Relaxed structures from a DFT study of an O vacancy near the interface of amorphous HfO2 on amorphous In2O3

They can include metastable forms and reference structures, such as a clean host or a free molecule. Learned potentials proposed many of the starting structures, and made any amorphous part.

A periodic cell (Hf40In52O157, charge +1, net moment 1 μB), relaxed in r2SCAN:
249
Lattice="11 0 0 0 11 0 0 0 26.2338" pbc="T T T"
O 10.952 9.508 0.049
Hf 5.352 5.384 0.1
O 9.513 7.198 0.182
O 10.874 4.598 0.449
O 1.079 0.955 0.467
O 3.754 6.45 0.462
In 9.825 0.213 0.645
O 5.836 9.227 0.599
O 7.703 0.657 0.684
In 1.694 5.698 0.756
O 2.658 3.713 0.969
O 2.739 9.885 1.033
In 5.67 0.32 1.425
In 0.677 2.908 1.351
In 3.913 8.279 1.387
O 3.758 1.335 1.593
O 8.637 9.228 1.598
O 9.816 1.98 1.876
In 10.739 8.357 1.889
In 7.909 3.014 2.039
O 5.518 4.811 1.985
O 1.72 7.475 2.088
In 2.075 0.247 2.456
O 6.094 2.12 2.513
In 4.19 3.142 2.662
O 8.177 4.945 2.84
O 1.02 4.954 2.847
O 0.144 10.27 3.006
O 1.298 2.051 3.229
O 4.421 7.499 3.332
In 7.503 9.396 3.289
O 5.621 10.328 3.337
In 6.337 5.954 3.528
In 10.075 5.381 3.563
In 2.37 6.498 3.832
O 10.219 7.501 3.759
In 10.203 1.492 3.925
O 8.18 2.198 4.09
O 3.512 4.572 4.14
O 7.285 7.623 4.216
O 2.657 10.608 4.455
In 6.329 1.072 4.575
O 4.354 2.063 4.617
In 1.557 3.669 4.619
O 10.416 3.51 4.675
In 4.264 9.108 4.828
O 7.969 10.597 4.887
In 0.769 9.616 4.987
O 2.29 8.106 5.249
O 6.394 5.048 5.431
In 8.288 3.637 5.644
O 9.218 5.545 5.633
O 1.313 5.627 5.573
In 8.954 7.58 5.571
O 10.702 0.52 5.67
In 4.762 3.743 5.848
In 3.186 0.897 6.123
O 5.078 10.73 6.177
O 6.662 2.437 6.273
O 1.817 2.577 6.371
O 10.366 8.926 6.442
O 4.636 7.932 6.605
In 8.993 10.577 6.676
In 10.774 5.015 6.987
In 2.645 6.777 7.002
O 7.573 7.897 7.103
In 6.008 6.351 7.206
O 4.172 5.222 7.26
O 9.646 3.171 7.41
In 0.34 1.618 7.52
O 4.178 2.352 7.474
O 1.877 10.922 7.608
In 5.977 1.38 7.914
In 5.702 9.36 7.871
O 1.567 5.041 8.134
O 7.395 10.771 8.08
O 10.086 6.485 8.302
O 10.122 0.145 8.395
In 2.962 3.635 8.576
O 7.295 5.147 8.598
O 1.697 7.727 8.57
In 0.387 9.316 8.569
O 4.698 10.957 9.039
In 8.276 7.208 9.051
O 5.974 7.663 9.09
O 1.5 2.182 9.359
In 8.72 3.517 9.36
In 2.656 0.362 9.616
O 6.626 2.373 9.64
In 0.702 6.086 9.704
O 9.567 8.882 9.672
O 10.457 4.389 10.029
In 8.616 10.82 9.999
O 4.056 4.194 10.2
In 6.05 4.466 10.192
O 1.343 9.992 10.454
O 9.337 1.814 10.639
In 5.57 0.814 10.907
O 6.666 9.996 10.873
In 0.363 2.876 11.101
O 7.934 7.308 11.163
O 3.583 7.424 11.236
In 5.684 8.002 11.161
O 7.842 4.259 11.325
O 3.588 1.133 11.368
O 0.478 7.152 11.449
O 1.686 4.713 11.56
O 5.743 5.9 11.731
In 9.704 8.266 11.791
In 2.016 8.601 11.852
In 3.667 5.412 11.97
O 9.045 10.275 12.059
In 8.291 2.578 12.447
O 6.745 1.176 12.532
In 7.672 5.88 12.73
O 0.956 1.57 12.751
O 10.241 3.66 12.9
In 0.223 5.495 12.93
In 3.035 2.234 13.076
O 4.476 3.68 13.125
O 5.843 8.634 13.211
In 7.202 10.227 13.214
O 0.218 9.033 13.307
In 10.516 10.985 13.304
O 9.512 6.786 13.398
O 3.126 9.032 13.567
O 9.278 1.538 14.031
O 7.216 3.457 14.199
O 1.631 3.874 14.243
O 3.979 6.062 14.169
O 3.647 0.978 14.622
Hf 0.128 2.629 14.614
O 6.722 5.996 14.579
O 0.781 6.388 14.746
Hf 4.537 8.062 14.723
O 8.731 9.245 14.687
Hf 5.417 4.288 14.805
In 2.244 10.383 14.841
Hf 10.445 7.998 15.108
O 6.896 0.317 15.16
O 0.507 0.507 15.153
Hf 2.438 5.474 15.524
Hf 7.945 2.17 15.625
O 9.696 3.611 15.67
O 1.204 8.773 15.747
O 3.604 3.823 15.944
O 6.184 8.39 15.874
O 3.866 9.712 16.101
Hf 4.93 0.586 16.195
O 5.909 2.566 16.278
O 9.242 6.509 16.284
Hf 7.159 6.794 16.442
O 3.358 7.138 16.357
Hf 8.073 10.028 16.477
O 9.136 0.784 16.604
O 0.888 2.406 16.628
O 5.716 5.323 16.715
O 10.049 9.343 16.907
Hf 9.409 4.711 17.297
Hf 0.093 0.699 17.386
O 1.749 5.024 17.383
Hf 2.284 8.469 17.402
O 8.052 3.203 17.487
O 6.247 10.665 17.485
O 3.662 1.125 17.637
Hf 2.577 3.075 17.627
O 7.83 8.318 17.799
O 1.548 10.363 17.874
Hf 6.251 3.95 18.005
O 0.667 7.445 18.183
O 7.655 5.583 18.271
O 4.41 3.387 18.551
O 10.614 4.412 18.81
Hf 9.897 8.563 18.79
O 8.474 10.33 18.833
O 10.082 1.497 19.039
O 1.494 1.601 18.972
Hf 6.568 9.615 19.119
O 3.151 8.948 19.277
Hf 2.92 0.089 19.36
Hf 1.229 5.767 19.378
O 5.828 7.779 19.466
O 2.124 3.82 19.632
O 3.191 6.158 19.628
O 9.095 7.109 19.934
O 4.965 10.687 19.886
Hf 0.236 2.868 20.119
O 6.131 4.435 20.102
Hf 7.154 6.355 20.226
O 10.519 9.8 20.239
Hf 8.938 0.552 20.411
Hf 4.078 3.614 20.498
O 7.194 1.733 20.574
Hf 4.033 7.57 20.581
O 0.583 7.313 20.727
O 3.649 1.637 20.823
O 7.174 10.182 21.065
O 0.292 4.849 21.205
O 1.939 10.669 21.219
O 9.553 2.46 21.327
O 8.392 5.11 21.377
Hf 5.626 0.707 21.51
O 5.513 6.575 21.664
Hf 0.866 9.016 21.729
Hf 7.458 3.407 21.829
Hf 9.91 6.467 21.846
O 1.046 2.39 22.005
O 3.192 4.657 21.957
O 7.756 7.623 21.988
O 5.373 2.802 22.14
O 2.832 7.92 22.163
O 9.357 0.061 22.35
O 10.039 8.451 22.626
O 4.288 10.757 22.698
Hf 2.483 1.002 22.77
Hf 8.094 9.512 22.863
Hf 1.293 4.377 23.034
Hf 10.218 1.739 23.282
O 6.524 4.646 23.328
O 0.478 6.33 23.336
O 6.762 0.193 23.48
O 8.181 2.591 23.467
Hf 4.439 4.302 23.547
Hf 6.665 6.643 23.452
O 0.83 0.517 23.821
O 2.932 2.778 23.785
O 1.201 8.945 23.845
O 8.934 6.3 23.902
O 10.693 3.622 24.015
Hf 2.697 7.244 24.137
O 6.44 8.669 24.109
O 4.733 6.277 24.207
O 2.552 5.184 24.42
Hf 5.044 10.252 24.503
Hf 10.517 7.82 24.699
O 3.186 0.412 24.765
O 8.825 9.19 24.784
O 9.387 1.101 25.038
O 3.574 8.87 25.002
Hf 7.433 1.674 25.129
In 9.327 4.764 25.332
O 4.932 3.667 25.439
Hf 1.738 10.178 25.471
O 5.491 0.937 25.599
O 1.279 7.266 25.646
O 6.889 6.533 25.794
In 3.408 2.188 25.876
O 7.825 3.486 26.135
Hf 7.699 8.36 26.184

A periodic cell (Hf40In52O157, charge +2), relaxed in r2SCAN:
249
Lattice="11 0 0 0 11 0 0 0 26.2338" pbc="T T T"
O 0.018 9.451 0.006
O 6.087 9.53 0.078
Hf 7.685 8.145 0.22
Hf 5.515 5.525 0.259
O 9.581 7.231 0.371
O 10.813 4.581 0.506
O 1.058 0.864 0.551
O 3.789 6.351 0.645
In 9.965 0.11 0.736
In 1.702 5.689 0.759
O 2.55 3.688 0.947
O 3.08 9.915 1.09
In 0.58 2.852 1.312
In 5.271 0.076 1.351
O 6.25 7.194 1.534
O 3.75 1.473 1.643
O 8.624 9.518 1.571
In 4.025 8.135 1.715
O 9.645 1.885 1.857
In 10.801 8.317 1.888
O 5.669 4.38 2.024
In 7.678 3.082 2.067
O 1.794 7.528 2.124
O 6.713 1.132 2.378
In 2.073 0.248 2.452
In 3.952 3.288 2.642
O 8.161 5.045 2.735
O 0.992 5.023 2.861
O 5.259 9.747 3.042
O 0.198 10.213 2.952
O 1.204 2.064 3.202
In 7.364 9.547 3.212
In 6.367 6.128 3.416
In 10.018 5.409 3.51
O 4.295 7.238 3.646
O 10.262 7.506 3.759
In 10.022 1.592 3.92
In 2.234 6.528 3.922
O 8.034 2.495 4.104
O 3.375 4.554 4.203
O 7.319 7.798 4.242
O 4.492 2.157 4.455
O 2.631 10.667 4.463
In 6.372 1.175 4.576
O 10.338 3.566 4.641
In 1.437 3.687 4.625
O 7.962 10.75 4.793
In 4.202 9.079 4.881
In 0.741 9.7 4.989
O 2.213 8.176 5.33
O 6.377 5.175 5.365
In 8.946 7.651 5.53
O 10.615 0.587 5.612
O 1.268 5.649 5.635
In 8.213 3.809 5.719
O 9.229 5.629 5.653
In 4.758 3.837 5.777
O 5.104 10.805 6.04
In 3.2 0.938 6.087
O 6.64 2.546 6.308
O 1.789 2.564 6.324
O 10.324 8.999 6.417
In 8.946 10.625 6.645
O 4.604 8.032 6.695
In 2.631 6.821 7.048
In 10.749 5.09 7.052
O 7.579 7.969 7.108
O 4.178 5.286 7.231
In 6.003 6.428 7.176
O 4.156 2.42 7.378
O 9.636 3.229 7.397
In 0.323 1.643 7.499
O 1.854 10.954 7.562
In 5.949 1.462 7.905
In 5.725 9.414 7.917
O 7.366 10.849 8.023
O 1.584 5.086 8.153
O 10.095 0.18 8.36
O 10.107 6.565 8.357
In 2.968 3.666 8.56
O 7.301 5.177 8.552
O 1.687 7.772 8.604
In 0.352 9.336 8.57
O 4.669 0.027 8.962
In 8.27 7.252 9.054
O 5.985 7.677 9.091
O 1.501 2.213 9.327
In 8.714 3.537 9.36
In 2.632 0.387 9.589
O 6.609 2.417 9.634
O 9.547 8.938 9.674
In 0.734 6.103 9.753
O 10.476 4.39 9.969
In 8.604 10.86 9.998
O 4.063 4.23 10.175
In 6.055 4.525 10.168
O 1.332 10.024 10.437
O 9.326 1.841 10.623
O 6.65 10.035 10.745
In 5.564 0.84 10.892
In 0.365 2.909 11.096
O 7.934 7.342 11.163
O 3.581 7.455 11.224
In 5.687 8.031 11.16
O 3.584 1.158 11.332
O 7.847 4.29 11.301
O 1.678 4.769 11.532
O 0.472 7.195 11.466
O 5.746 5.93 11.721
In 9.699 8.303 11.804
In 2.016 8.639 11.852
In 3.67 5.441 11.971
O 9.027 10.308 12.059
In 8.287 2.61 12.444
O 6.758 1.183 12.503
O 0.965 1.606 12.735
In 7.68 5.906 12.727
O 10.243 3.695 12.877
In 0.231 5.528 12.955
In 3.046 2.248 13.067
O 4.472 3.707 13.107
O 5.851 8.694 13.182
In 10.505 0.01 13.321
O 0.228 9.072 13.299
In 7.217 10.266 13.256
O 9.514 6.816 13.4
O 3.14 9.068 13.555
O 9.286 1.578 14.023
O 7.216 3.476 14.185
O 1.629 3.924 14.227
O 3.985 6.091 14.16
O 3.669 1.007 14.614
Hf 0.14 2.663 14.613
O 6.724 6.021 14.565
Hf 4.545 8.096 14.721
O 8.757 9.3 14.678
Hf 5.42 4.315 14.799
O 0.792 6.427 14.76
In 2.26 10.419 14.835
O 0.525 0.55 15.143
Hf 10.46 8.035 15.123
O 6.913 0.355 15.162
Hf 2.452 5.505 15.531
Hf 7.962 2.205 15.629
O 9.708 3.647 15.664
O 1.222 8.816 15.741
O 6.209 8.422 15.841
O 3.613 3.848 15.937
O 3.886 9.745 16.09
Hf 4.944 0.611 16.204
O 5.924 2.598 16.278
O 9.252 6.533 16.279
O 3.373 7.176 16.345
Hf 7.173 6.822 16.436
Hf 8.096 10.061 16.486
O 9.16 0.817 16.599
O 0.908 2.444 16.623
O 5.727 5.348 16.702
O 10.061 9.348 16.898
Hf 9.427 4.738 17.307
Hf 0.111 0.746 17.396
O 1.774 5.05 17.394
Hf 2.294 8.502 17.405
O 8.072 3.228 17.488
O 6.27 10.696 17.486
O 3.678 1.15 17.645
Hf 2.597 3.103 17.644
O 7.843 8.347 17.783
O 1.543 10.389 17.892
Hf 6.262 3.97 17.992
O 0.691 7.468 18.177
O 7.665 5.604 18.255
O 4.425 3.426 18.567
O 10.636 4.419 18.818
Hf 9.919 8.584 18.795
O 8.509 10.35 18.826
O 1.513 1.635 18.968
O 10.099 1.512 19.06
Hf 6.595 9.64 19.122
O 3.179 8.984 19.257
Hf 2.937 0.113 19.378
Hf 1.253 5.784 19.384
O 5.869 7.801 19.45
O 3.206 6.192 19.629
O 2.148 3.842 19.655
O 9.127 7.115 19.899
O 4.987 10.7 19.897
Hf 0.261 2.88 20.138
O 6.188 4.411 20.103
Hf 7.189 6.357 20.216
O 10.511 9.815 20.282
Hf 8.988 0.523 20.445
Hf 4.105 3.634 20.526
O 7.248 1.726 20.592
Hf 4.068 7.604 20.568
O 0.588 7.328 20.715
O 3.657 1.665 20.821
O 7.224 10.176 21.063
O 0.318 4.834 21.23
O 1.943 10.689 21.239
O 8.47 5.073 21.3
O 9.624 2.406 21.383
Hf 5.646 0.72 21.522
O 5.523 6.56 21.594
Hf 0.894 9.016 21.749
Hf 7.469 3.433 21.773
Hf 9.953 6.461 21.842
O 1.066 2.371 22.048
O 3.214 4.67 21.995
O 7.868 7.526 21.985
O 5.406 2.795 22.145
O 2.842 7.961 22.129
O 9.365 0.056 22.432
O 10.067 8.451 22.664
O 4.287 10.853 22.716
Hf 2.531 1.009 22.803
Hf 8.095 9.461 22.866
Hf 1.342 4.372 23.057
O 6.533 4.68 23.237
Hf 10.281 1.7 23.3
O 0.631 6.361 23.291
Hf 6.629 6.694 23.416
O 6.784 0.272 23.478
O 8.26 2.686 23.479
Hf 4.48 4.36 23.604
O 6.213 8.738 23.609
O 3.007 2.783 23.799
O 0.875 0.511 23.897
O 9.174 6.208 23.911
O 1.204 8.934 23.864
O 10.782 3.537 24.103
Hf 2.679 7.225 24.086
O 4.711 6.346 24.2
O 2.573 5.17 24.471
Hf 5.12 10.217 24.523
Hf 10.508 7.788 24.72
O 8.615 8.897 24.786
O 3.246 0.438 24.869
O 3.557 8.879 24.942
Hf 7.415 1.73 24.965
O 9.198 0.947 25.205
In 9.329 4.655 25.303
O 4.978 3.824 25.51
O 7.034 6.429 25.472
Hf 1.858 10.104 25.474
O 5.595 1.066 25.677
O 1.294 7.237 25.664
In 3.536 2.28 25.856
O 7.822 3.399 26.167

A periodic cell (Hf40In52O157, charge +2), relaxed in r2SCAN:
249
Lattice="11 0 0 0 11 0 0 0 26.2338" pbc="T T T"
Hf 5.337 5.369 0.092
O 0.023 9.603 0.092
O 9.55 7.261 0.231
O 1.294 1.096 0.387
O 10.853 4.644 0.486
O 3.769 6.486 0.468
In 9.726 0.168 0.664
O 7.669 0.838 0.827
In 1.697 5.745 0.779
O 2.657 3.792 1.004
O 6.024 9.064 0.982
O 2.843 9.936 1.044
In 0.688 2.955 1.368
In 5.627 0.367 1.461
In 3.945 8.278 1.458
O 3.778 1.41 1.586
O 8.715 9.345 1.585
O 9.893 1.936 1.848
In 10.77 8.411 1.908
In 7.925 2.895 2.035
O 5.487 4.835 1.988
O 1.748 7.526 2.112
In 2.129 0.283 2.462
O 6.067 2.154 2.619
In 4.176 3.181 2.689
O 8.168 4.817 2.907
O 1.024 4.995 2.866
O 0.2 10.318 3.027
In 7.348 9.377 3.139
O 1.345 2.083 3.234
O 4.389 7.51 3.409
O 5.516 10.382 3.377
In 10.065 5.385 3.538
In 6.349 5.902 3.524
O 10.238 7.497 3.734
In 10.269 1.467 3.9
In 2.354 6.528 3.862
O 8.23 2.076 4.096
O 7.33 7.585 4.059
O 3.505 4.6 4.167
O 2.649 10.634 4.48
In 6.32 1.049 4.601
O 10.413 3.503 4.63
In 1.551 3.698 4.642
O 4.319 2.082 4.651
In 4.231 9.135 4.87
O 7.887 10.444 4.862
In 0.774 9.647 5.021
O 2.27 8.13 5.289
O 6.396 5.054 5.438
In 8.921 7.609 5.49
In 8.316 3.621 5.571
O 1.305 5.646 5.591
O 9.221 5.561 5.611
O 10.681 0.522 5.675
In 4.763 3.758 5.858
In 3.17 0.931 6.141
O 5.059 10.758 6.203
O 6.675 2.445 6.252
O 1.789 2.596 6.39
O 10.338 8.925 6.414
O 4.628 7.956 6.627
In 8.957 10.572 6.629
In 10.749 5.058 7.005
In 2.639 6.788 7.028
O 7.571 7.882 7.06
In 6.007 6.365 7.206
O 4.173 5.245 7.261
O 9.637 3.194 7.384
In 0.309 1.629 7.526
O 4.175 2.382 7.484
O 1.857 10.934 7.597
In 5.97 1.399 7.903
In 5.689 9.383 7.886
O 7.379 10.784 8.05
O 1.565 5.065 8.136
O 10.091 6.515 8.329
O 10.089 0.144 8.362
In 2.942 3.647 8.588
O 7.285 5.163 8.599
O 1.687 7.749 8.58
In 0.358 9.319 8.568
In 8.269 7.227 9.04
O 4.682 10.98 9.032
O 5.992 7.684 9.082
In 8.704 3.529 9.343
O 1.486 2.188 9.354
In 2.639 0.37 9.613
O 6.622 2.389 9.624
In 0.708 6.089 9.727
O 9.546 8.902 9.666
O 10.459 4.378 9.983
In 8.604 10.836 9.988
O 4.048 4.215 10.199
In 6.042 4.482 10.195
O 1.326 10.004 10.444
O 9.323 1.827 10.618
O 6.663 10.017 10.837
In 5.559 0.827 10.9
In 0.347 2.889 11.098
O 7.929 7.322 11.158
O 3.581 7.449 11.226
In 5.688 8.018 11.16
O 7.839 4.274 11.312
O 3.579 1.154 11.354
O 1.671 4.75 11.537
O 0.466 7.178 11.452
O 5.737 5.918 11.728
In 9.692 8.286 11.794
In 2.009 8.621 11.853
In 3.659 5.437 11.972
O 9.04 10.297 12.051
In 8.285 2.595 12.439
O 6.74 1.192 12.516
O 0.952 1.592 12.746
In 7.67 5.893 12.729
O 10.234 3.683 12.883
In 0.221 5.517 12.941
In 3.033 2.249 13.071
O 4.465 3.704 13.12
O 5.842 8.667 13.2
In 7.204 10.253 13.218
O 0.219 9.054 13.305
In 10.502 10.999 13.319
O 9.505 6.805 13.399
O 3.125 9.054 13.563
O 9.276 1.565 14.024
O 7.209 3.476 14.188
O 1.621 3.911 14.23
O 3.972 6.089 14.166
O 3.651 0.998 14.615
Hf 0.127 2.655 14.609
O 6.716 6.015 14.575
Hf 4.538 8.089 14.722
O 8.742 9.287 14.674
Hf 5.412 4.308 14.804
O 0.778 6.415 14.752
In 2.246 10.406 14.841
Hf 10.445 8.023 15.11
O 6.899 0.347 15.153
O 0.511 0.536 15.153
Hf 2.438 5.503 15.527
Hf 7.946 2.198 15.622
O 9.693 3.64 15.661
O 1.205 8.797 15.749
O 3.597 3.847 15.939
O 6.197 8.415 15.86
O 3.87 9.737 16.099
Hf 4.934 0.613 16.192
O 5.91 2.594 16.277
O 9.238 6.532 16.286
Hf 7.157 6.814 16.441
O 3.361 7.167 16.358
Hf 8.076 10.055 16.472
O 9.142 0.809 16.598
O 0.884 2.442 16.623
O 5.718 5.343 16.716
O 10.043 9.348 16.902
Hf 9.412 4.735 17.298
Hf 0.097 0.735 17.386
O 1.755 5.057 17.393
Hf 2.282 8.494 17.406
O 8.056 3.23 17.485
O 6.255 10.687 17.474
O 3.659 1.157 17.63
Hf 2.577 3.103 17.628
O 7.824 8.338 17.803
O 1.548 10.389 17.873
Hf 6.255 3.975 18.01
O 0.669 7.472 18.2
O 7.658 5.608 18.282
O 4.407 3.426 18.552
O 10.612 4.444 18.821
Hf 9.889 8.584 18.791
O 8.483 10.355 18.82
O 10.08 1.521 19.046
O 1.49 1.631 18.965
Hf 6.574 9.634 19.11
O 3.15 8.966 19.289
Hf 2.921 0.117 19.35
Hf 1.233 5.791 19.389
O 5.831 7.801 19.489
O 2.116 3.843 19.642
O 3.203 6.161 19.661
O 4.973 10.726 19.85
O 9.094 7.137 19.959
Hf 0.228 2.893 20.124
O 6.137 4.46 20.114
Hf 7.157 6.379 20.24
O 10.509 9.813 20.25
Hf 8.943 0.56 20.412
Hf 4.071 3.659 20.497
O 7.203 1.763 20.563
Hf 4.036 7.592 20.597
O 0.596 7.331 20.75
O 3.641 1.675 20.81
O 7.19 10.197 21.05
O 0.285 4.872 21.227
O 1.922 10.697 21.206
O 9.548 2.477 21.348
O 8.385 5.143 21.416
Hf 5.636 0.738 21.471
O 5.52 6.598 21.689
Hf 0.873 9.039 21.739
Hf 7.46 3.425 21.836
Hf 9.92 6.49 21.863
O 1.03 2.408 22.007
O 3.188 4.675 21.981
O 7.753 7.66 22.03
O 5.368 2.82 22.145
O 2.848 7.939 22.192
O 9.363 0.075 22.361
O 10.055 8.474 22.647
O 4.271 10.752 22.611
Hf 2.476 1.03 22.74
Hf 8.103 9.535 22.886
Hf 1.295 4.394 23.051
Hf 10.214 1.746 23.294
O 6.741 0.214 23.412
O 6.526 4.651 23.354
O 0.48 6.352 23.366
O 8.173 2.603 23.486
Hf 6.672 6.644 23.476
Hf 4.435 4.294 23.562
O 0.838 0.539 23.825
O 2.879 2.811 23.788
O 8.947 6.33 23.943
O 1.226 8.973 23.867
O 10.697 3.622 24.045
O 4.743 6.27 24.234
Hf 2.718 7.262 24.167
O 6.467 8.679 24.215
O 2.551 5.205 24.446
Hf 5.03 10.273 24.389
O 3.236 0.444 24.701
Hf 10.543 7.852 24.709
O 8.854 9.221 24.813
O 3.62 8.893 25.023
O 9.341 1.078 25.06
Hf 7.416 1.699 25.141
In 9.325 4.754 25.331
O 4.904 3.617 25.453
Hf 1.793 10.224 25.476
O 5.57 0.779 25.62
O 1.293 7.307 25.673
O 6.911 6.487 25.814
In 3.24 2.217 25.888
O 7.823 3.495 26.143
Hf 7.736 8.311 26.205

A periodic cell (Hf40In52O157, charge +2), relaxed in HSE06:
249
Lattice="11 0 0 0 11 0 0 0 26.2338" pbc="T T T"
O 0.029 9.467 0.037
O 6.082 9.574 0.082
Hf 7.683 8.184 0.243
Hf 5.482 5.591 0.266
O 9.571 7.288 0.42
O 10.833 4.571 0.515
O 1.053 0.874 0.561
In 9.964 0.126 0.739
O 3.768 6.421 0.673
In 1.693 5.714 0.824
O 2.558 3.715 0.954
O 3.082 9.936 1.105
In 0.601 2.851 1.311
In 5.295 0.12 1.365
O 3.75 1.5 1.635
O 6.259 7.235 1.56
O 8.592 9.582 1.589
In 4.009 8.182 1.775
O 9.664 1.888 1.867
In 10.813 8.343 1.925
O 5.664 4.46 2.023
In 7.704 3.13 2.066
O 1.797 7.559 2.173
O 6.652 1.291 2.36
In 2.081 0.267 2.459
In 3.976 3.333 2.623
O 8.175 5.069 2.75
O 0.995 5.08 2.877
O 0.24 10.202 2.985
O 5.308 9.805 3.053
O 1.214 2.088 3.198
In 7.385 9.53 3.259
In 6.391 6.162 3.42
In 10.026 5.427 3.526
O 4.311 7.329 3.696
O 10.229 7.508 3.764
In 10.04 1.64 3.927
In 2.262 6.574 3.964
O 8.072 2.532 4.107
O 3.37 4.618 4.176
O 7.336 7.806 4.302
O 4.493 2.268 4.417
In 6.365 1.24 4.531
O 2.65 10.685 4.46
O 10.374 3.6 4.635
In 1.462 3.727 4.606
O 7.97 10.804 4.759
In 4.264 9.158 4.962
In 0.787 9.731 5.019
O 6.38 5.225 5.362
O 2.262 8.206 5.393
O 10.622 0.601 5.595
In 8.969 7.632 5.574
In 8.212 3.829 5.728
O 9.249 5.618 5.682
O 1.281 5.676 5.657
In 4.758 3.905 5.76
O 5.112 10.999 5.928
In 3.204 1.01 6.038
O 1.767 2.583 6.297
O 6.627 2.608 6.274
O 10.335 9.012 6.398
In 8.963 10.641 6.594
O 4.715 8.196 6.79
In 10.779 5.049 7.054
In 6.005 6.48 7.15
In 2.627 6.84 7.075
O 4.185 5.377 7.186
O 7.636 7.911 7.188
O 4.156 2.491 7.344
O 9.664 3.196 7.384
In 0.338 1.615 7.483
O 1.866 10.98 7.509
In 5.923 1.42 7.779
O 7.395 10.865 7.943
O 1.602 5.07 8.173
In 5.864 9.356 8.218
O 10.12 0.128 8.34
O 10.143 6.523 8.36
In 2.958 3.64 8.57
O 7.349 5.09 8.551
O 1.678 7.754 8.628
In 0.326 9.287 8.575
O 4.641 0.034 8.865
In 8.302 7.123 9.082
O 5.994 7.467 9.143
O 1.51 2.184 9.33
In 8.714 3.462 9.335
In 2.626 0.347 9.527
O 6.585 2.348 9.556
O 9.554 8.877 9.694
In 0.725 6.059 9.769
O 10.463 4.341 9.947
In 8.63 10.799 9.96
In 6.068 4.477 10.127
O 4.079 4.199 10.159
O 6.608 9.902 10.374
O 1.361 9.987 10.411
O 9.317 1.771 10.607
In 5.604 0.744 10.758
In 0.364 2.908 11.095
O 7.952 7.254 11.18
In 5.715 7.896 11.191
O 3.64 1.037 11.267
O 7.835 4.191 11.285
O 3.602 7.394 11.274
O 1.665 4.749 11.527
O 0.481 7.169 11.474
O 5.763 5.818 11.75
In 9.695 8.253 11.816
In 2.028 8.6 11.818
In 3.67 5.372 11.958
O 8.97 10.24 12.059
O 6.771 1.01 12.39
In 8.248 2.508 12.408
O 1.002 1.611 12.717
In 7.726 5.788 12.721
O 10.23 3.668 12.855
In 3.119 2.087 12.971
In 0.247 5.497 12.989
O 4.381 3.659 13.123
O 5.822 8.722 13.129
In 10.494 0.001 13.279
O 0.185 9.071 13.298
O 9.522 6.769 13.398
In 7.232 10.211 13.361
O 3.092 9.072 13.536
O 9.273 1.543 13.992
O 7.154 3.371 14.123
O 4.008 6.065 14.175
O 1.525 4.013 14.278
O 3.67 0.971 14.606
Hf 0.129 2.658 14.593
O 6.797 5.92 14.561
O 0.81 6.486 14.749
Hf 4.49 8.09 14.705
O 8.725 9.262 14.723
Hf 5.395 4.292 14.785
In 2.239 10.411 14.837
O 0.517 0.548 15.106
Hf 10.461 8.03 15.128
O 6.91 0.35 15.176
Hf 2.437 5.503 15.534
Hf 7.954 2.206 15.619
O 9.671 3.62 15.649
O 6.16 8.362 15.784
O 1.199 8.845 15.76
O 3.595 3.845 15.936
O 3.866 9.745 16.081
Hf 4.931 0.6 16.215
O 5.914 2.594 16.273
O 9.258 6.519 16.288
O 3.338 7.201 16.318
Hf 7.168 6.808 16.407
Hf 8.107 10.072 16.524
O 9.16 0.826 16.596
O 0.899 2.435 16.61
O 5.718 5.34 16.676
O 10.055 9.356 16.928
Hf 9.411 4.724 17.3
Hf 0.108 0.749 17.398
O 1.766 5.052 17.395
Hf 2.282 8.516 17.413
O 8.047 3.229 17.475
O 6.257 10.673 17.48
O 3.671 1.148 17.646
Hf 2.584 3.107 17.641
O 7.811 8.347 17.763
O 1.538 10.397 17.911
Hf 6.244 3.977 17.981
O 7.647 5.601 18.243
O 0.683 7.475 18.184
O 4.412 3.429 18.566
O 10.626 4.416 18.808
Hf 9.919 8.581 18.819
O 8.495 10.342 18.832
O 1.513 1.647 18.961
O 10.105 1.501 19.062
Hf 6.583 9.635 19.13
O 3.187 9 19.252
Hf 2.932 0.12 19.391
Hf 1.237 5.788 19.385
O 5.859 7.807 19.471
O 3.176 6.227 19.624
O 2.142 3.852 19.652
O 9.088 7.131 19.912
O 4.99 10.708 19.907
Hf 0.259 2.883 20.137
O 6.175 4.415 20.098
Hf 7.175 6.357 20.229
O 10.498 9.82 20.296
Hf 8.988 0.521 20.454
Hf 4.101 3.625 20.526
O 7.252 1.733 20.616
Hf 4.048 7.617 20.577
O 0.545 7.343 20.711
O 3.654 1.662 20.827
O 7.227 10.18 21.068
O 0.308 4.84 21.221
O 8.459 5.078 21.308
O 1.937 10.687 21.251
O 9.642 2.385 21.382
Hf 5.656 0.72 21.534
O 5.504 6.575 21.599
Hf 7.447 3.447 21.788
Hf 0.881 9.017 21.773
Hf 9.939 6.471 21.863
O 1.077 2.383 22.046
O 3.216 4.667 21.984
O 7.861 7.516 22.019
O 5.402 2.803 22.142
O 2.813 7.973 22.132
O 9.361 0.054 22.439
O 10.055 8.448 22.683
O 4.287 10.875 22.726
Hf 2.538 1.025 22.806
Hf 8.089 9.467 22.882
Hf 1.344 4.384 23.042
O 6.512 4.702 23.237
Hf 10.286 1.697 23.298
O 0.645 6.374 23.269
Hf 6.584 6.721 23.431
O 6.782 0.284 23.485
O 8.262 2.691 23.475
Hf 4.462 4.378 23.614
O 6.203 8.764 23.608
O 3.017 2.794 23.808
O 0.883 0.516 23.892
O 1.179 8.933 23.895
O 9.215 6.2 23.962
O 10.796 3.531 24.092
Hf 2.645 7.238 24.103
O 4.684 6.369 24.213
O 2.575 5.18 24.441
Hf 5.109 10.237 24.539
Hf 10.494 7.797 24.754
O 8.614 8.911 24.799
O 3.247 0.466 24.881
O 3.532 8.91 24.936
Hf 7.424 1.741 24.969
O 9.204 0.954 25.205
In 9.374 4.622 25.302
O 4.973 3.871 25.526
O 6.997 6.494 25.478
Hf 1.856 10.136 25.486
O 5.6 1.095 25.675
O 1.266 7.202 25.68
In 3.559 2.306 25.865
O 7.864 3.399 26.165
